Relaxed crystal structures

Ga4C3 (R-3m), relaxed in r2SCAN:
{"group": "R-3m", "cell": {"a": 3.371, "c": 26.298}, "sites": [["Ga", "6c", 0, 0, 0.2945], ["Ga", "6c", 0, 0, 0.1266], ["C", "3a", 0, 0, 0], ["C", "6c", 0, 0, 0.2192]]}

Ti6C5 (C2/m), relaxed in LDA:
{"group": "C2/m", "cell": {"a": 5.23, "b": 9.037, "c": 5.232, "beta": 109.59}, "sites": [["Ti", "4i", 0.2381, 0, 0.7624], ["Ti", "8j", 0.2399, 0.1746, 0.2457], ["C", "2a", 0, 0, 0], ["C", "4g", 0, 0.3332, 0], ["C", "4h", 0, 0.1665, 0.5]]}
